Relaxed structures: Pm-3m ScPd3(110) on P213 PdGa(110)

3 cells of ScPd3(110) on 2 of PdGa(110), with [1-11] along [1-10]; the film is strained by +0.7% and +0.7% in the plane and −0.3% along its normal. The learned potential PET-MAD placed the film on the substrate, for up to three pairs of terminations. DFT then relaxed up to 6 Å on each side of the interface, with the rest of the substrate held and the rest of the film rigid, and the same atoms of each slab alone.

The interface (32 Ga, 77 Pd and 15 Sc atoms), relaxed in r2SCAN+rVV10:
124
Lattice="0 6.9147 0 -9.7789 0 0 0 0 40.32" pbc="T T F"
Pd -5.523 4.22 7.036
Pd -0.634 4.22 7.036
Ga -8.991 6.286 6.965
Ga -4.102 6.286 6.965
Pd -6.585 6.853 7.586
Pd -1.696 6.853 7.586
Pd -9.059 1.734 7.86
Pd -4.17 1.734 7.86
Ga -6.607 2.341 8.296
Ga -1.718 2.341 8.296
Pd -8.036 4.461 8.577
Pd -3.146 4.461 8.577
Ga -5.694 5.167 9.267
Ga -0.805 5.167 9.267
Ga -8.092 0.026 9.605
Ga -3.203 0.026 9.605
Ga -9.013 2.805 10.219
Ga -4.123 2.805 10.219
Pd -5.607 0.729 10.274
Pd -0.718 0.729 10.274
Pd -6.623 3.431 10.97
Pd -1.733 3.431 10.97
Pd -9.045 5.184 11.279
Pd -4.156 5.184 11.279
Pd -8.03 0.984 11.968
Pd -3.141 0.984 11.968
Ga -6.566 5.829 11.968
Ga -1.677 5.829 11.968
Ga -5.657 1.729 12.611
Ga -0.768 1.729 12.611
Ga -8.102 3.457 13.054
Ga -3.212 3.457 13.054
Pd -5.586 4.202 13.697
Pd -0.696 4.202 13.697
Ga -9.011 6.272 13.697
Ga -4.122 6.272 13.697
Pd -6.638 0 14.441
Pd -1.749 0 14.441
Pd -9.085 1.737 14.683
Pd -4.206 1.738 14.694
Pd -8.05 4.428 15.436
Pd -3.158 4.436 15.444
Ga -6.578 2.367 15.491
Ga -1.684 2.378 15.461
Ga -5.704 5.168 16.099
Ga -0.798 5.179 16.098
Ga -8.117 6.853 16.441
Ga -3.228 6.863 16.451
Pd -0.692 0.733 17.117
Pd -5.58 0.726 17.157
Ga -9.017 2.832 17.176
Ga -4.145 2.835 17.154
Pd -6.627 3.448 17.995
Pd -1.711 3.487 17.951
Pd -4.255 5.223 18.133
Pd -9.152 5.22 18.152
Pd -7.99 0.951 18.654
Pd -3.102 0.99 18.666
Ga -6.552 5.815 19.22
Ga -1.683 5.867 19.354
Ga -0.535 1.535 19.559
Ga -5.429 1.409 19.686
Ga -3.44 3.561 19.812
Ga -8.301 3.701 19.951
Pd -5.77 3.885 20.798
Pd -0.926 3.903 20.781
Pd -4.145 6.192 20.778
Pd -9.055 6.251 20.792
Pd -2.51 1.643 21.15
Pd -7.487 1.653 21.134
Pd -1.706 6.208 22.244
Pd -4.965 1.624 22.288
Pd -8.241 4.007 22.396
Sc -6.568 6.234 22.377
Sc -0.097 1.637 22.503
Sc -3.343 3.982 22.568
Pd -5.789 3.939 23.698
Pd -0.886 3.963 23.715
Pd -9.049 6.271 23.693
Pd -4.149 6.278 23.696
Pd -2.535 1.629 23.811
Pd -7.388 1.664 23.798
Pd -6.596 6.245 25.111
Sc -1.701 6.248 25.148
Sc -4.971 1.636 25.176
Pd -0.072 1.65 25.159
Sc -8.224 3.97 25.211
Pd -3.345 3.962 25.171
Pd -7.412 1.646 26.532
Pd -2.523 1.646 26.532
Pd -5.782 3.95 26.532
Pd -0.893 3.95 26.532
Pd -9.042 6.255 26.532
Pd -4.152 6.255 26.532
Pd -4.967 1.646 27.93
Sc -0.078 1.646 27.93
Pd -8.227 3.95 27.93
Sc -3.337 3.95 27.93
Sc -6.597 6.255 27.93
Pd -1.708 6.255 27.93
Pd -7.41 1.65 29.315
Pd -2.524 1.645 29.316
Pd -5.784 3.95 29.316
Pd -0.891 3.955 29.315
Pd -9.043 6.255 29.316
Pd -4.151 6.259 29.315
Sc -4.967 1.647 30.691
Pd -0.077 1.647 30.703
Sc -8.226 3.952 30.691
Pd -3.337 3.952 30.703
Pd -6.596 6.257 30.703
Sc -1.707 6.257 30.691
Pd -7.418 1.637 32.162
Pd -2.516 1.657 32.165
Pd -0.899 3.942 32.162
Pd -5.776 3.962 32.165
Pd -4.159 6.247 32.162
Pd -9.035 6.267 32.165
Sc -0.075 1.65 33.298
Sc -3.334 3.955 33.298
Sc -6.594 6.26 33.298
Pd -4.968 1.647 33.377
Pd -8.228 3.952 33.377
Pd -1.709 6.257 33.377

The strained slab of Pm-3m ScPd3(110) alone (45 Pd and 15 Sc atoms), relaxed in r2SCAN+rVV10:
60
Lattice="0 6.9147 0 -9.7789 0 0 0 0 25.6" pbc="T T F"
Pd -7.401 1.612 6.648
Pd -2.491 1.652 6.647
Pd -0.881 3.917 6.648
Pd -5.75 3.957 6.647
Pd -4.141 6.221 6.648
Pd -9.01 6.262 6.647
Sc -0.056 1.632 7.925
Sc -3.316 3.937 7.926
Sc -6.575 6.242 7.926
Pd -4.946 1.632 7.952
Pd -8.205 3.937 7.952
Pd -1.686 6.242 7.952
Pd -7.391 1.634 9.338
Pd -2.5 1.631 9.338
Pd -5.76 3.936 9.338
Pd -0.872 3.939 9.338
Pd -9.02 6.24 9.338
Pd -4.132 6.244 9.338
Sc -4.946 1.632 10.706
Pd -0.057 1.632 10.728
Sc -8.206 3.937 10.706
Pd -3.317 3.937 10.728
Pd -6.576 6.242 10.728
Sc -1.687 6.242 10.706
Pd -7.392 1.631 12.102
Pd -2.502 1.631 12.102
Pd -5.762 3.936 12.102
Pd -0.873 3.936 12.102
Pd -9.022 6.241 12.102
Pd -4.132 6.241 12.102
Pd -4.947 1.631 13.5
Sc -0.058 1.631 13.5
Pd -8.207 3.936 13.5
Sc -3.317 3.936 13.5
Sc -6.577 6.241 13.5
Pd -1.688 6.241 13.5
Pd -7.39 1.635 14.885
Pd -2.504 1.631 14.886
Pd -5.763 3.935 14.886
Pd -0.871 3.94 14.885
Pd -9.023 6.24 14.886
Pd -4.13 6.245 14.885
Sc -4.946 1.633 16.261
Pd -0.057 1.633 16.273
Sc -8.206 3.938 16.261
Pd -3.317 3.938 16.273
Pd -6.576 6.243 16.273
Sc -1.687 6.243 16.261
Pd -7.398 1.623 17.732
Pd -2.496 1.643 17.735
Pd -5.755 3.948 17.735
Pd -0.879 3.928 17.732
Pd -4.139 6.233 17.732
Pd -9.015 6.253 17.735
Pd -4.948 1.633 18.947
Sc -0.054 1.636 18.868
Pd -8.208 3.937 18.947
Sc -3.314 3.941 18.868
Sc -6.574 6.246 18.868
Pd -1.688 6.242 18.947

The interface (32 Ga, 77 Pd and 15 Sc atoms), relaxed in r2SCAN+rVV10:
124
Lattice="0 6.9147 0 -9.7789 0 0 0 0 40.32" pbc="T T F"
Ga -7.97 3.571 6.828
Ga -3.08 3.571 6.828
Pd -5.529 4.178 7.464
Pd -0.64 4.178 7.464
Ga -9.071 6.335 7.459
Ga -4.182 6.335 7.459
Pd -6.639 6.857 8.139
Pd -1.75 6.857 8.139
Pd -9.018 1.762 8.356
Pd -4.129 1.762 8.356
Ga -6.527 2.327 8.964
Ga -1.638 2.327 8.964
Pd -8.032 4.475 9.215
Pd -3.142 4.475 9.215
Ga -5.647 5.168 9.777
Ga -0.758 5.168 9.777
Ga -8.1 0.036 10.164
Ga -3.211 0.036 10.164
Pd -5.594 0.719 10.834
Pd -0.705 0.719 10.834
Ga -9.006 2.796 10.811
Ga -4.116 2.796 10.811
Pd -6.606 3.437 11.538
Pd -1.717 3.437 11.538
Pd -9.054 5.189 11.864
Pd -4.165 5.189 11.864
Pd -8.03 0.984 12.537
Pd -3.141 0.984 12.537
Ga -6.566 5.829 12.537
Ga -1.677 5.829 12.537
Ga -5.657 1.729 13.18
Ga -0.768 1.729 13.18
Ga -8.102 3.457 13.623
Ga -3.212 3.457 13.623
Pd -5.586 4.202 14.265
Pd -0.696 4.202 14.265
Ga -9.011 6.272 14.265
Ga -4.122 6.272 14.265
Pd -6.635 0.023 15.02
Pd -1.751 0.016 15.022
Pd -9.09 1.733 15.258
Pd -4.193 1.726 15.268
Ga -6.542 2.376 16.031
Ga -1.662 2.372 16.03
Pd -8.009 4.475 15.955
Pd -3.128 4.47 15.968
Ga -5.663 5.216 16.64
Ga -0.767 5.234 16.645
Ga -3.201 0.043 17.127
Ga -8.108 0.078 17.094
Ga -8.955 2.779 17.608
Ga -4.052 2.776 17.649
Pd -5.619 0.718 17.868
Pd -0.78 0.722 17.892
Pd -6.574 3.482 18.407
Pd -1.698 3.54 18.38
Pd -9.012 5.201 18.587
Pd -4.158 5.171 18.605
Pd -8.12 1.054 19.43
Pd -3.235 1.051 19.508
Ga -6.572 5.794 19.7
Ga -1.681 5.831 19.835
Ga -9.598 3.151 20.065
Ga -4.714 3.138 20.182
Pd -5.767 1.002 20.968
Pd -0.796 1.049 20.995
Pd -7.27 3.446 21.083
Pd -2.326 3.436 21.066
Pd -8.94 5.679 21.184
Pd -4.125 5.699 21.185
Pd -8.155 1.137 22.42
Sc -3.256 1.113 22.488
Pd -1.629 5.714 22.463
Pd -4.878 3.412 22.581
Sc -6.542 5.727 22.651
Sc -9.753 3.433 22.776
Pd -5.704 1.11 23.849
Pd -0.824 1.093 23.852
Pd -7.312 3.407 23.908
Pd -2.44 3.422 23.891
Pd -4.056 5.717 23.918
Pd -8.97 5.761 23.927
Sc -8.139 1.116 25.294
Pd -3.259 1.12 25.27
Pd -6.511 5.729 25.313
Sc -1.639 5.735 25.325
Pd -9.777 3.415 25.352
Sc -4.875 3.41 25.369
Pd -5.7 1.116 26.69
Pd -0.81 1.116 26.69
Pd -7.33 3.421 26.69
Pd -2.44 3.421 26.69
Pd -8.96 5.725 26.69
Pd -4.07 5.725 26.69
Pd -8.145 1.116 28.088
Sc -3.255 1.116 28.088
Sc -9.774 3.421 28.088
Pd -4.885 3.421 28.088
Sc -6.515 5.725 28.088
Pd -1.625 5.725 28.088
Pd -5.702 1.12 29.473
Pd -0.809 1.115 29.474
Pd -7.328 3.42 29.474
Pd -2.442 3.425 29.473
Pd -8.961 5.73 29.473
Pd -4.069 5.725 29.474
Sc -8.145 1.117 30.849
Sc -4.886 3.422 30.849
Sc -1.626 5.727 30.849
Pd -3.256 1.117 30.861
Pd -9.775 3.422 30.861
Pd -6.515 5.727 30.861
Pd -5.694 1.107 32.32
Pd -0.817 1.127 32.323
Pd -7.336 3.432 32.323
Pd -2.434 3.412 32.32
Pd -8.953 5.717 32.32
Pd -4.077 5.737 32.323
Pd -8.144 1.117 33.535
Sc -3.258 1.12 33.456
Sc -9.778 3.425 33.456
Pd -4.884 3.422 33.535
Sc -6.518 5.73 33.456
Pd -1.624 5.727 33.535

The interface (32 Ga, 77 Pd and 15 Sc atoms), relaxed in r2SCAN+rVV10:
124
Lattice="0 6.9147 0 -9.7789 0 0 0 0 40.32" pbc="T T F"
Ga -8.991 6.286 6.633
Ga -4.102 6.286 6.633
Pd -5.523 4.22 6.703
Pd -0.634 4.22 6.703
Pd -6.585 6.853 7.254
Pd -1.696 6.853 7.254
Pd -9.059 1.734 7.527
Pd -4.17 1.734 7.527
Ga -6.607 2.341 7.964
Ga -1.718 2.341 7.964
Pd -8.036 4.461 8.245
Pd -3.146 4.461 8.245
Ga -5.694 5.167 8.934
Ga -0.805 5.167 8.934
Ga -8.092 0.026 9.272
Ga -3.203 0.026 9.272
Pd -5.607 0.729 9.941
Pd -0.718 0.729 9.941
Ga -9.013 2.805 9.886
Ga -4.123 2.805 9.886
Pd -6.623 3.431 10.638
Pd -1.733 3.431 10.638
Pd -9.045 5.184 10.946
Pd -4.156 5.184 10.946
Pd -8.03 0.984 11.635
Pd -3.141 0.984 11.635
Ga -6.566 5.829 11.635
Ga -1.677 5.829 11.635
Ga -5.657 1.729 12.278
Ga -0.768 1.729 12.278
Ga -8.102 3.457 12.721
Ga -3.212 3.457 12.721
Pd -5.586 4.202 13.364
Pd -0.696 4.202 13.364
Ga -9.011 6.272 13.364
Ga -4.122 6.272 13.364
Pd -6.638 0 14.108
Pd -1.749 0 14.108
Pd -4.2 1.718 14.323
Pd -9.073 1.72 14.359
Ga -1.675 2.369 15.113
Pd -7.998 4.467 15.059
Pd -3.137 4.5 15.056
Ga -6.558 2.381 15.151
Ga -0.77 5.173 15.721
Ga -5.681 5.214 15.804
Ga -3.231 6.909 16.168
Ga -8.042 0.104 16.273
Ga -4.061 2.81 16.593
Ga -9.068 2.863 16.709
Pd -0.683 0.67 16.816
Pd -5.615 0.785 16.937
Pd -1.695 3.336 17.576
Pd -6.678 3.54 17.668
Pd -9.008 5.159 17.67
Pd -4.216 5.218 17.84
Pd -3.07 0.89 18.5
Ga -1.565 5.743 18.512
Ga -6.8 6.126 18.625
Pd -8.578 1.563 18.744
Ga -4.54 2.922 18.986
Pd -6.126 1.411 19.922
Ga -1.165 1.869 19.858
Ga -7.866 3.877 19.965
Pd -2.723 4.137 20.08
Pd -9.351 6.206 20.086
Ga -4.463 6.35 20.169
Pd -3.493 1.588 21.228
Pd -0.256 3.799 21.277
Pd -6.794 5.967 21.25
Sc -8.4 1.432 21.538
Sc -1.832 6.196 21.527
Sc -5.17 3.766 21.588
Pd -5.947 1.433 22.735
Pd -1.072 1.532 22.696
Pd -7.609 3.757 22.71
Pd -4.311 6.11 22.725
Pd -2.68 3.814 22.791
Pd -9.201 6.078 22.803
Pd -8.408 1.491 24.169
Sc -3.509 1.516 24.19
Pd -5.154 3.798 24.164
Sc -0.262 3.804 24.208
Sc -6.775 6.093 24.214
Pd -1.887 6.133 24.165
Pd -5.957 1.495 25.532
Pd -1.073 1.506 25.533
Pd -7.6 3.798 25.53
Pd -4.334 6.111 25.53
Pd -2.701 3.812 25.554
Pd -9.222 6.109 25.561
Sc -8.399 1.487 26.937
Pd -3.51 1.487 26.937
Sc -5.139 3.792 26.937
Pd -0.25 3.792 26.937
Pd -6.769 6.097 26.937
Sc -1.88 6.097 26.937
Pd -5.954 1.487 28.336
Pd -1.065 1.487 28.336
Pd -7.584 3.792 28.336
Pd -2.695 3.792 28.336
Pd -9.214 6.097 28.336
Pd -4.324 6.097 28.336
Pd -8.413 1.506 29.721
Sc -3.511 1.485 29.715
Pd -5.153 3.811 29.721
Sc -0.251 3.79 29.715
Sc -6.771 6.095 29.715
Pd -1.894 6.116 29.721
Pd -5.951 1.481 31.069
Pd -2.692 3.786 31.069
Pd -9.211 6.091 31.069
Pd -1.052 1.469 31.163
Pd -7.571 3.774 31.163
Pd -4.312 6.079 31.163
Pd -3.492 1.461 32.411
Pd -0.232 3.766 32.411
Pd -6.751 6.071 32.411
Sc -8.392 1.47 32.471
Sc -5.133 3.775 32.471
Sc -1.873 6.08 32.471
Pd -5.94 1.47 33.71
Pd -2.68 3.775 33.71
Pd -9.2 6.08 33.71

The strained slab of Pm-3m ScPd3(110) alone (45 Pd and 15 Sc atoms), relaxed in r2SCAN+rVV10:
60
Lattice="0 6.9147 0 -9.7789 0 0 0 0 26.88" pbc="T T F"
Pd -5.984 1.557 6.661
Pd -2.726 3.86 6.661
Pd -9.246 6.167 6.661
Sc -8.415 1.521 7.926
Pd -3.505 1.502 7.934
Sc -5.156 3.826 7.925
Pd -0.245 3.808 7.934
Pd -6.765 6.113 7.933
Sc -1.897 6.131 7.925
Pd -1.059 1.494 9.203
Pd -7.579 3.799 9.203
Pd -4.32 6.103 9.203
Pd -5.949 1.496 9.285
Pd -2.689 3.801 9.285
Pd -9.208 6.106 9.286
Pd -8.411 1.52 10.647
Pd -5.151 3.825 10.647
Pd -1.892 6.13 10.647
Sc -3.515 1.513 10.674
Sc -0.256 3.818 10.673
Sc -6.775 6.123 10.673
Pd -1.07 1.511 12.041
Pd -7.589 3.816 12.041
Pd -4.329 6.121 12.041
Pd -5.966 1.517 12.051
Pd -2.707 3.822 12.051
Pd -9.226 6.127 12.051
Sc -8.408 1.513 13.431
Pd -3.518 1.513 13.431
Sc -5.148 3.818 13.431
Pd -0.259 3.818 13.431
Pd -6.778 6.123 13.431
Sc -1.889 6.123 13.431
Pd -5.963 1.513 14.829
Pd -1.074 1.513 14.829
Pd -7.593 3.818 14.829
Pd -2.703 3.818 14.829
Pd -9.223 6.123 14.829
Pd -4.333 6.123 14.829
Pd -8.422 1.532 16.215
Sc -3.52 1.511 16.209
Pd -5.162 3.837 16.215
Sc -0.26 3.816 16.209
Sc -6.779 6.121 16.209
Pd -1.903 6.142 16.215
Pd -5.96 1.507 17.562
Pd -2.701 3.812 17.562
Pd -9.22 6.117 17.562
Pd -1.061 1.495 17.657
Pd -7.58 3.8 17.657
Pd -4.321 6.105 17.657
Pd -3.501 1.487 18.905
Pd -0.241 3.792 18.905
Pd -6.76 6.097 18.905
Sc -8.401 1.496 18.964
Sc -5.141 3.801 18.964
Sc -1.882 6.106 18.964
Pd -5.949 1.496 20.204
Pd -2.689 3.801 20.204
Pd -9.209 6.106 20.204
